Relaxed structures from a DFT study of a neutral P atom on Si's site in clean Si(001)-2×1

They can include metastable forms and reference structures, such as a clean host or a free molecule. Learned potentials proposed many of the starting structures, and made any amorphous part.

A slab (H32PSi223, net moment 1 μB), relaxed in r2SCAN+rVV10 with the first 64 atoms held:
256
Lattice="15.3748 0 0 0 15.3748 0 0 0 32.5" pbc="T T F"
H 1.133 1.922 6
H 2.711 1.922 6
H 4.977 1.922 6
H 6.554 1.922 6
H 8.82 1.922 6
H 10.398 1.922 6
H 12.664 1.922 6
H 14.242 1.922 6
H 1.133 5.766 6
H 2.711 5.766 6
H 4.977 5.766 6
H 6.554 5.766 6
H 8.82 5.766 6
H 10.398 5.766 6
H 12.664 5.766 6
H 14.242 5.766 6
H 1.133 9.609 6
H 2.711 9.609 6
H 4.977 9.609 6
H 6.554 9.609 6
H 8.82 9.609 6
H 10.398 9.609 6
H 12.664 9.609 6
H 14.242 9.609 6
H 1.133 13.453 6
H 2.711 13.453 6
H 4.977 13.453 6
H 6.554 13.453 6
H 8.82 13.453 6
H 10.398 13.453 6
H 12.664 13.453 6
H 14.242 13.453 6
Si 0 1.922 6.968
Si 3.844 1.922 6.968
Si 7.687 1.922 6.968
Si 11.531 1.922 6.968
Si 0 5.766 6.968
Si 3.844 5.766 6.968
Si 7.687 5.766 6.968
Si 11.531 5.766 6.968
Si 0 9.609 6.968
Si 3.844 9.609 6.968
Si 7.687 9.609 6.968
Si 11.531 9.609 6.968
Si 0 13.453 6.968
Si 3.844 13.453 6.968
Si 7.687 13.453 6.968
Si 11.531 13.453 6.968
Si 0 0 8.327
Si 3.844 0 8.327
Si 7.687 0 8.327
Si 11.531 0 8.327
Si 0 3.844 8.327
Si 3.844 3.844 8.327
Si 7.687 3.844 8.327
Si 11.531 3.844 8.327
Si 0 7.687 8.327
Si 3.844 7.687 8.327
Si 7.687 7.687 8.327
Si 11.531 7.687 8.327
Si 0 11.531 8.327
Si 3.844 11.531 8.327
Si 7.687 11.531 8.327
Si 11.531 11.531 8.327
Si 1.922 -0.001 9.681
Si 5.766 0 9.688
Si 9.61 0 9.68
Si 13.453 0 9.688
Si 1.922 3.843 9.681
Si 5.766 3.843 9.688
Si 9.609 3.843 9.68
Si 13.453 3.843 9.688
Si 1.922 7.688 9.681
Si 5.766 7.688 9.688
Si 9.61 7.688 9.68
Si 13.453 7.688 9.688
Si 1.922 11.532 9.681
Si 5.766 11.531 9.688
Si 9.609 11.532 9.68
Si 13.453 11.531 9.688
Si 1.922 1.92 11.037
Si 5.766 1.921 11.049
Si 9.609 1.921 11.035
Si 13.453 1.921 11.049
Si 1.922 5.766 11.036
Si 5.766 5.765 11.049
Si 9.609 5.766 11.035
Si 13.453 5.766 11.049
Si 1.922 9.611 11.037
Si 5.766 9.61 11.049
Si 9.609 9.61 11.035
Si 13.453 9.61 11.049
Si 1.922 13.453 11.039
Si 5.766 13.453 11.049
Si 9.609 13.453 11.036
Si 13.452 13.453 11.049
Si 0.007 1.919 12.402
Si 3.837 1.921 12.401
Si 7.696 1.92 12.401
Si 11.523 1.921 12.401
Si 0.007 5.766 12.401
Si 3.836 5.766 12.401
Si 7.696 5.766 12.4
Si 11.523 5.765 12.4
Si 0.007 9.61 12.401
Si 3.837 9.612 12.402
Si 7.696 9.61 12.401
Si 11.523 9.611 12.401
Si 0.005 13.452 12.403
Si 3.838 13.454 12.403
Si 7.696 13.453 12.401
Si 11.523 13.453 12.401
Si 3.832 0.001 13.763
Si 7.697 -0.001 13.762
Si 11.515 -0.001 13.76
Si 0.015 3.842 13.758
Si 3.835 3.843 13.759
Si 7.704 3.843 13.758
Si 11.523 3.843 13.759
Si 0.009 7.688 13.759
Si 3.828 7.689 13.758
Si 7.696 7.688 13.759
Si 11.514 7.688 13.757
Si 0.011 11.53 13.763
Si 3.837 11.533 13.763
Si 7.704 11.532 13.76
Si 11.522 11.532 13.762
Si 0.007 15.373 13.763
Si 5.766 0.001 15.1
Si 1.926 3.842 15.142
Si 5.772 3.842 15.09
Si 9.614 3.841 15.143
Si 13.457 3.841 15.092
Si 1.918 7.689 15.142
Si 5.761 7.69 15.092
Si 9.605 7.69 15.143
Si 13.447 7.689 15.09
Si 1.924 11.534 15.143
Si 5.774 11.534 15.097
Si 9.613 11.534 15.147
Si 13.453 11.53 15.1
Si 1.919 15.372 15.143
Si 9.606 15.372 15.147
Si 13.444 15.372 15.097
Si 5.772 1.926 16.448
Si 13.452 1.921 16.444
Si 5.763 5.765 16.434
Si 13.456 5.766 16.434
Si 5.767 9.61 16.444
Si 13.446 9.605 16.448
Si 5.772 13.454 16.45
Si 13.446 13.452 16.45
Si 1.924 1.919 16.51
Si 9.611 1.92 16.514
Si 1.922 5.766 16.509
Si 9.609 5.766 16.509
Si 1.92 9.612 16.51
Si 9.607 9.611 16.514
Si 1.922 13.453 16.515
Si 9.609 13.453 16.522
Si 3.882 1.921 17.833
Si 7.66 1.921 17.846
Si 11.566 1.913 17.84
Si 15.34 1.915 17.832
Si 3.881 5.766 17.831
Si 7.647 5.765 17.827
Si 11.572 5.766 17.827
Si 15.337 5.766 17.831
Si 3.879 9.616 17.832
Si 7.652 9.618 17.84
Si 11.559 9.61 17.845
Si 15.336 9.611 17.833
Si 3.883 13.452 17.837
Si 15.335 13.454 17.837
Si 11.564 13.449 17.851
Si 7.655 13.456 17.852
Si 3.927 0 19.191
Si 7.664 0.006 19.213
Si 11.606 -0.001 19.211
Si 3.877 3.844 19.188
Si 11.582 3.846 19.185
Si 15.302 3.839 19.182
Si 7.611 3.853 19.199
Si 3.916 7.692 19.182
Si 7.636 7.685 19.185
Si 11.608 7.678 19.199
Si 15.342 7.688 19.189
Si 3.877 11.533 19.199
Si 7.613 11.532 19.211
Si 11.554 11.525 19.213
Si 15.291 11.532 19.192
Si 15.341 15.373 19.199
Si 1.894 3.844 20.43
Si 9.602 3.842 20.43
Si 1.949 7.687 20.431
Si 9.617 7.688 20.43
Si 1.889 11.533 20.432
Si 1.955 15.373 20.432
Si 9.642 0.017 20.469
Si 9.576 11.514 20.469
Si 5.793 0 20.668
Si 5.734 3.835 20.661
Si 13.437 3.834 20.655
Si 5.781 7.697 20.655
Si 13.484 7.697 20.661
Si 5.735 11.535 20.675
Si 13.425 11.532 20.669
Si 13.483 15.371 20.675
P 9.609 5.765 21.67
Si 1.923 1.922 21.76
Si 9.614 1.947 21.821
Si 1.922 5.766 21.765
Si 1.922 9.61 21.761
Si 9.605 9.584 21.821
Si 1.922 13.453 21.768
Si 9.61 13.453 21.789
Si 5.779 5.769 22.032
Si 13.44 5.762 22.032
Si 5.762 1.917 22.07
Si 13.457 1.923 22.072
Si 5.761 9.608 22.072
Si 13.457 9.614 22.071
Si 13.451 13.448 22.077
Si 5.766 13.458 22.076
Si 7.864 5.689 23.209
Si 11.355 5.842 23.209
Si 3.73 1.814 23.308
Si 11.446 1.805 23.346
Si 0.116 2.028 23.305
Si 7.781 2.029 23.319
Si 0.094 5.659 23.306
Si 3.75 5.872 23.306
Si 3.729 9.505 23.307
Si 11.438 9.503 23.32
Si 0.114 9.717 23.307
Si 7.773 9.725 23.344
Si 0.11 13.343 23.311
Si 7.795 13.366 23.314
Si 11.423 13.54 23.315
Si 3.733 13.563 23.313
Si 8.669 0.012 24.044
Si 2.858 3.847 24.04
Si 10.518 3.808 24.014
Si 0.986 7.684 24.04
Si 8.701 7.723 24.014
Si 2.853 11.535 24.048
Si 10.55 11.519 24.048
Si 0.989 15.372 24.048
Si 8.303 3.897 24.709
Si 10.916 7.634 24.708
Si 3.21 0.002 24.767
Si 0.635 3.846 24.759
Si 3.21 7.686 24.759
Si 0.631 11.529 24.767
Si 8.328 11.548 24.756
Si 10.889 15.357 24.758

A slab (H32PSi223, net moment 1 μB), relaxed in r2SCAN+rVV10 with the first 64 atoms held:
256
Lattice="15.3748 0 0 0 15.3748 0 0 0 32.5" pbc="T T F"
H 1.133 1.922 6
H 2.711 1.922 6
H 4.977 1.922 6
H 6.554 1.922 6
H 8.82 1.922 6
H 10.398 1.922 6
H 12.664 1.922 6
H 14.242 1.922 6
H 1.133 5.766 6
H 2.711 5.766 6
H 4.977 5.766 6
H 6.554 5.766 6
H 8.82 5.766 6
H 10.398 5.766 6
H 12.664 5.766 6
H 14.242 5.766 6
H 1.133 9.609 6
H 2.711 9.609 6
H 4.977 9.609 6
H 6.554 9.609 6
H 8.82 9.609 6
H 10.398 9.609 6
H 12.664 9.609 6
H 14.242 9.609 6
H 1.133 13.453 6
H 2.711 13.453 6
H 4.977 13.453 6
H 6.554 13.453 6
H 8.82 13.453 6
H 10.398 13.453 6
H 12.664 13.453 6
H 14.242 13.453 6
Si 0 1.922 6.968
Si 3.844 1.922 6.968
Si 7.687 1.922 6.968
Si 11.531 1.922 6.968
Si 0 5.766 6.968
Si 3.844 5.766 6.968
Si 7.687 5.766 6.968
Si 11.531 5.766 6.968
Si 0 9.609 6.968
Si 3.844 9.609 6.968
Si 7.687 9.609 6.968
Si 11.531 9.609 6.968
Si 0 13.453 6.968
Si 3.844 13.453 6.968
Si 7.687 13.453 6.968
Si 11.531 13.453 6.968
Si 0 0 8.327
Si 3.844 0 8.327
Si 7.687 0 8.327
Si 11.531 0 8.327
Si 0 3.844 8.327
Si 3.844 3.844 8.327
Si 7.687 3.844 8.327
Si 11.531 3.844 8.327
Si 0 7.687 8.327
Si 3.844 7.687 8.327
Si 7.687 7.687 8.327
Si 11.531 7.687 8.327
Si 0 11.531 8.327
Si 3.844 11.531 8.327
Si 7.687 11.531 8.327
Si 11.531 11.531 8.327
Si 1.922 -0.001 9.681
Si 5.766 0 9.688
Si 9.609 0 9.68
Si 13.453 0 9.688
Si 1.922 3.843 9.681
Si 5.766 3.843 9.688
Si 9.61 3.843 9.68
Si 13.453 3.843 9.688
Si 1.922 7.688 9.681
Si 5.766 7.688 9.688
Si 9.609 7.688 9.68
Si 13.453 7.688 9.688
Si 1.922 11.532 9.681
Si 5.766 11.531 9.688
Si 9.61 11.532 9.68
Si 13.453 11.531 9.688
Si 1.922 1.92 11.037
Si 5.766 1.921 11.049
Si 9.609 1.921 11.035
Si 13.453 1.921 11.049
Si 1.922 5.766 11.036
Si 5.766 5.766 11.049
Si 9.609 5.766 11.035
Si 13.453 5.766 11.048
Si 1.922 9.611 11.037
Si 5.766 9.61 11.049
Si 9.609 9.61 11.035
Si 13.453 9.61 11.049
Si 1.922 13.453 11.039
Si 5.766 13.453 11.049
Si 9.609 13.453 11.036
Si 13.453 13.453 11.049
Si 0.007 1.92 12.401
Si 3.837 1.92 12.402
Si 7.696 1.92 12.401
Si 11.522 1.92 12.401
Si 0.007 5.765 12.401
Si 3.836 5.766 12.401
Si 7.696 5.765 12.4
Si 11.523 5.766 12.4
Si 0.007 9.611 12.402
Si 3.837 9.611 12.401
Si 7.696 9.611 12.401
Si 11.523 9.611 12.401
Si 0.005 13.453 12.403
Si 3.838 13.453 12.403
Si 7.695 13.452 12.401
Si 11.523 13.454 12.401
Si 0.011 0 13.763
Si 3.837 -0.001 13.763
Si 7.704 -0.001 13.76
Si 11.522 0 13.762
Si 0.009 3.842 13.759
Si 3.828 3.843 13.758
Si 7.696 3.843 13.759
Si 11.514 3.843 13.757
Si 0.015 7.688 13.758
Si 3.835 7.689 13.759
Si 7.704 7.688 13.758
Si 11.523 7.688 13.759
Si 0.007 11.532 13.763
Si 3.832 11.531 13.763
Si 7.697 11.531 13.762
Si 11.515 11.532 13.76
Si 13.453 0.001 15.1
Si 1.918 3.842 15.142
Si 5.761 3.841 15.092
Si 9.605 3.842 15.143
Si 13.447 3.842 15.09
Si 1.925 7.689 15.142
Si 5.772 7.689 15.09
Si 9.614 7.689 15.143
Si 13.457 7.69 15.092
Si 1.919 11.534 15.143
Si 5.766 11.53 15.1
Si 9.606 11.534 15.147
Si 13.444 11.534 15.097
Si 1.924 15.372 15.143
Si 5.774 15.372 15.097
Si 9.613 15.372 15.147
Si 5.767 1.921 16.443
Si 13.446 1.926 16.447
Si 5.763 5.766 16.435
Si 13.456 5.765 16.435
Si 5.772 9.605 16.447
Si 13.452 9.61 16.443
Si 1.92 1.919 16.51
Si 9.607 1.92 16.514
Si 1.922 5.766 16.509
Si 9.609 5.766 16.509
Si 1.923 9.612 16.51
Si 9.611 9.611 16.514
Si 1.922 13.453 16.515
Si 5.772 13.452 16.45
Si 9.609 13.453 16.522
Si 13.446 13.454 16.45
Si 3.879 1.915 17.832
Si 7.652 1.914 17.84
Si 11.559 1.921 17.845
Si 15.336 1.921 17.833
Si 3.881 5.765 17.831
Si 7.647 5.766 17.827
Si 11.571 5.765 17.827
Si 15.337 5.766 17.831
Si 3.882 9.61 17.833
Si 7.66 9.61 17.845
Si 11.567 9.618 17.84
Si 15.34 9.616 17.832
Si 3.883 13.454 17.837
Si 15.335 13.452 17.837
Si 7.655 13.45 17.852
Si 11.564 13.456 17.852
Si 7.613 0 19.211
Si 11.554 0.006 19.213
Si 15.291 0 19.192
Si 3.916 3.839 19.182
Si 7.637 3.847 19.185
Si 15.341 3.844 19.189
Si 11.607 3.852 19.199
Si 3.877 7.687 19.188
Si 7.612 7.679 19.199
Si 11.582 7.684 19.185
Si 15.302 7.692 19.182
Si 3.927 11.531 19.191
Si 7.665 11.525 19.213
Si 11.606 11.532 19.211
Si 15.341 11.533 19.199
Si 3.877 15.373 19.199
Si 1.949 3.843 20.431
Si 9.617 3.842 20.43
Si 1.895 7.687 20.43
Si 9.602 7.689 20.43
Si 1.955 11.533 20.432
Si 1.889 15.373 20.432
Si 9.576 0.018 20.469
Si 9.643 11.514 20.469
Si 13.425 0 20.669
Si 5.781 3.834 20.655
Si 13.484 3.835 20.661
Si 5.734 7.696 20.661
Si 13.437 7.698 20.655
Si 5.793 11.531 20.668
Si 13.483 11.535 20.675
Si 5.735 15.371 20.675
P 9.609 5.766 21.67
Si 1.922 1.921 21.762
Si 9.605 1.947 21.822
Si 1.922 5.765 21.763
Si 1.923 9.609 21.761
Si 9.615 9.584 21.822
Si 1.923 13.453 21.767
Si 9.61 13.453 21.788
Si 5.779 5.762 22.031
Si 13.44 5.77 22.032
Si 5.761 1.923 22.072
Si 13.457 1.918 22.071
Si 5.761 9.613 22.07
Si 13.457 9.609 22.073
Si 5.767 13.448 22.075
Si 13.451 13.458 22.076
Si 11.355 5.69 23.209
Si 7.864 5.841 23.209
Si 0.114 1.812 23.308
Si 7.772 1.805 23.345
Si 3.729 2.028 23.308
Si 11.438 2.03 23.32
Si 3.75 5.661 23.305
Si 0.094 5.87 23.305
Si 0.116 9.501 23.306
Si 7.78 9.501 23.319
Si 3.731 9.72 23.309
Si 11.446 9.728 23.346
Si 3.734 13.345 23.312
Si 11.422 13.368 23.316
Si 7.796 13.539 23.313
Si 0.111 13.56 23.31
Si 10.55 0.014 24.047
Si 0.986 3.844 24.04
Si 8.701 3.807 24.014
Si 2.858 7.687 24.039
Si 10.518 7.724 24.014
Si 0.99 11.532 24.047
Si 8.668 11.517 24.044
Si 2.853 15.373 24.048
Si 10.916 3.899 24.709
Si 8.303 7.633 24.709
Si 0.631 -0.001 24.767
Si 3.21 3.848 24.758
Si 0.635 7.683 24.758
Si 3.21 11.532 24.767
Si 10.888 11.55 24.758
Si 8.328 15.356 24.756

A slab (H32PSi223, net moment 1 μB), relaxed in r2SCAN+rVV10 with the first 64 atoms held:
256
Lattice="15.3748 0 0 0 15.3748 0 0 0 32.5" pbc="T T F"
H 1.133 1.922 6
H 2.711 1.922 6
H 4.977 1.922 6
H 6.554 1.922 6
H 8.82 1.922 6
H 10.398 1.922 6
H 12.664 1.922 6
H 14.242 1.922 6
H 1.133 5.766 6
H 2.711 5.766 6
H 4.977 5.766 6
H 6.554 5.766 6
H 8.82 5.766 6
H 10.398 5.766 6
H 12.664 5.766 6
H 14.242 5.766 6
H 1.133 9.609 6
H 2.711 9.609 6
H 4.977 9.609 6
H 6.554 9.609 6
H 8.82 9.609 6
H 10.398 9.609 6
H 12.664 9.609 6
H 14.242 9.609 6
H 1.133 13.453 6
H 2.711 13.453 6
H 4.977 13.453 6
H 6.554 13.453 6
H 8.82 13.453 6
H 10.398 13.453 6
H 12.664 13.453 6
H 14.242 13.453 6
Si 0 1.922 6.968
Si 3.844 1.922 6.968
Si 7.687 1.922 6.968
Si 11.531 1.922 6.968
Si 0 5.766 6.968
Si 3.844 5.766 6.968
Si 7.687 5.766 6.968
Si 11.531 5.766 6.968
Si 0 9.609 6.968
Si 3.844 9.609 6.968
Si 7.687 9.609 6.968
Si 11.531 9.609 6.968
Si 0 13.453 6.968
Si 3.844 13.453 6.968
Si 7.687 13.453 6.968
Si 11.531 13.453 6.968
Si 0 0 8.327
Si 3.844 0 8.327
Si 7.687 0 8.327
Si 11.531 0 8.327
Si 0 3.844 8.327
Si 3.844 3.844 8.327
Si 7.687 3.844 8.327
Si 11.531 3.844 8.327
Si 0 7.687 8.327
Si 3.844 7.687 8.327
Si 7.687 7.687 8.327
Si 11.531 7.687 8.327
Si 0 11.531 8.327
Si 3.844 11.531 8.327
Si 7.687 11.531 8.327
Si 11.531 11.531 8.327
Si 1.922 0 9.68
Si 5.766 0 9.688
Si 9.61 0 9.68
Si 13.453 0 9.691
Si 1.921 3.844 9.68
Si 5.765 3.844 9.688
Si 9.609 3.844 9.68
Si 13.453 3.844 9.688
Si 1.922 7.687 9.68
Si 5.766 7.687 9.688
Si 9.61 7.687 9.68
Si 13.453 7.687 9.689
Si 1.921 11.531 9.68
Si 5.766 11.531 9.688
Si 9.609 11.531 9.68
Si 13.453 11.531 9.688
Si 1.921 1.922 11.035
Si 5.766 1.922 11.049
Si 9.61 1.922 11.035
Si 1.921 5.766 11.035
Si 5.766 5.765 11.049
Si 9.61 5.766 11.035
Si 1.921 9.609 11.035
Si 5.766 9.609 11.049
Si 9.61 9.609 11.035
Si 1.921 13.452 11.035
Si 5.766 13.452 11.05
Si 9.61 13.453 11.035
Si 13.453 1.924 11.053
Si 13.453 5.766 11.05
Si 13.453 9.609 11.05
Si 13.453 13.451 11.053
Si 0.01 1.924 12.404
Si 3.835 1.922 12.4
Si 7.697 1.921 12.4
Si 11.522 1.925 12.404
Si 0.009 5.765 12.402
Si 3.835 5.765 12.399
Si 7.696 5.765 12.399
Si 11.523 5.765 12.402
Si 0.009 9.609 12.402
Si 3.835 9.61 12.399
Si 7.696 9.609 12.399
Si 11.523 9.61 12.402
Si 0.01 13.451 12.404
Si 3.834 13.453 12.4
Si 7.697 13.453 12.4
Si 11.521 13.45 12.404
Si 0.009 0 13.759
Si 3.826 0 13.758
Si 7.698 0 13.759
Si 11.516 0 13.759
Si 0.018 3.847 13.764
Si 3.833 3.844 13.759
Si 7.706 3.843 13.758
Si 11.52 3.847 13.766
Si 0.009 7.687 13.761
Si 3.826 7.688 13.756
Si 7.698 7.687 13.757
Si 11.516 7.688 13.76
Si 0.018 11.527 13.764
Si 3.833 11.532 13.759
Si 7.706 11.531 13.758
Si 11.52 11.528 13.766
Si 1.917 0 15.143
Si 5.761 0 15.087
Si 9.608 0 15.143
Si 13.449 0 15.092
Si 5.771 3.838 15.086
Si 13.458 3.843 15.095
Si 1.919 7.688 15.145
Si 5.761 7.687 15.085
Si 9.605 7.687 15.145
Si 13.448 7.687 15.093
Si 5.771 11.537 15.086
Si 13.458 11.532 15.095
Si 1.93 3.846 15.152
Si 9.609 3.846 15.153
Si 1.93 11.529 15.152
Si 9.609 11.528 15.153
Si 5.766 1.919 16.438
Si 13.454 1.92 16.441
Si 5.765 5.763 16.427
Si 13.452 5.766 16.44
Si 5.765 9.612 16.428
Si 13.452 9.609 16.44
Si 5.766 13.456 16.437
Si 13.454 13.454 16.441
Si 1.919 1.92 16.516
Si 9.614 1.92 16.515
Si 1.921 5.774 16.524
Si 9.609 5.774 16.525
Si 1.921 9.601 16.524
Si 9.608 9.6 16.524
Si 1.918 13.455 16.516
Si 9.614 13.455 16.516
Si 3.882 1.916 17.83
Si 7.651 1.915 17.83
Si 11.574 1.919 17.839
Si 15.335 1.919 17.84
Si 3.898 5.752 17.837
Si 7.632 5.755 17.839
Si 11.572 5.763 17.841
Si 15.333 5.763 17.84
Si 3.897 9.623 17.837
Si 7.632 9.62 17.839
Si 11.571 9.611 17.841
Si 15.333 9.613 17.84
Si 3.882 13.459 17.83
Si 7.651 13.46 17.83
Si 11.574 13.456 17.839
Si 15.334 13.457 17.84
Si 3.922 0 19.194
Si 7.661 0 19.196
Si 11.616 0 19.202
Si 15.34 0 19.204
Si 3.87 3.833 19.193
Si 7.617 3.833 19.191
Si 11.57 3.84 19.197
Si 15.293 3.841 19.198
Si 3.92 7.687 19.186
Si 7.646 7.687 19.193
Si 11.601 7.687 19.193
Si 15.339 7.688 19.19
Si 3.869 11.542 19.193
Si 7.616 11.542 19.191
Si 11.57 11.535 19.197
Si 15.293 11.535 19.198
Si 1.952 0.001 20.439
Si 9.642 -0.001 20.442
Si 1.891 3.839 20.439
Si 9.587 3.836 20.435
Si 1.947 7.688 20.445
Si 1.89 11.539 20.439
Si 9.587 11.538 20.434
Si 9.627 7.686 20.454
Si 5.739 3.844 20.644
P 5.786 7.687 20.642
Si 5.738 11.531 20.644
Si 5.797 0 20.657
Si 13.483 0 20.683
Si 13.425 3.842 20.675
Si 13.477 7.688 20.676
Si 13.425 11.534 20.675
Si 1.929 1.92 21.772
Si 9.613 1.921 21.772
Si 1.912 5.763 21.761
Si 9.614 5.755 21.763
Si 1.912 9.614 21.76
Si 9.613 9.618 21.761
Si 1.927 13.458 21.775
Si 9.612 13.453 21.772
Si 5.759 5.777 22.043
Si 5.759 9.598 22.043
Si 5.771 1.925 22.068
Si 13.456 1.925 22.083
Si 13.45 5.764 22.074
Si 13.45 9.611 22.074
Si 13.455 13.45 22.084
Si 5.77 13.45 22.067
Si 3.745 1.811 23.303
Si 11.418 1.822 23.317
Si 0.122 2.026 23.312
Si 7.798 2.027 23.3
Si 0.11 5.664 23.309
Si 7.798 5.677 23.279
Si 3.723 5.899 23.28
Si 11.415 5.866 23.308
Si 3.723 9.476 23.279
Si 11.413 9.511 23.306
Si 0.11 9.709 23.308
Si 7.798 9.697 23.278
Si 0.12 13.346 23.316
Si 7.797 13.348 23.299
Si 3.745 13.565 23.304
Si 11.418 13.555 23.317
Si 8.668 0 24.041
Si 2.89 3.848 24.015
Si 10.523 3.847 24.038
Si 0.995 7.686 24.035
Si 8.67 7.687 24.04
Si 2.89 11.527 24.015
Si 10.521 11.532 24.037
Si 0.999 15.373 24.044
Si 0.672 3.851 24.749
Si 8.288 3.853 24.747
Si 0.672 11.52 24.75
Si 8.287 11.522 24.746
Si 3.222 0.001 24.763
Si 10.887 0.002 24.757
Si 3.22 7.688 24.77
Si 10.889 7.69 24.754
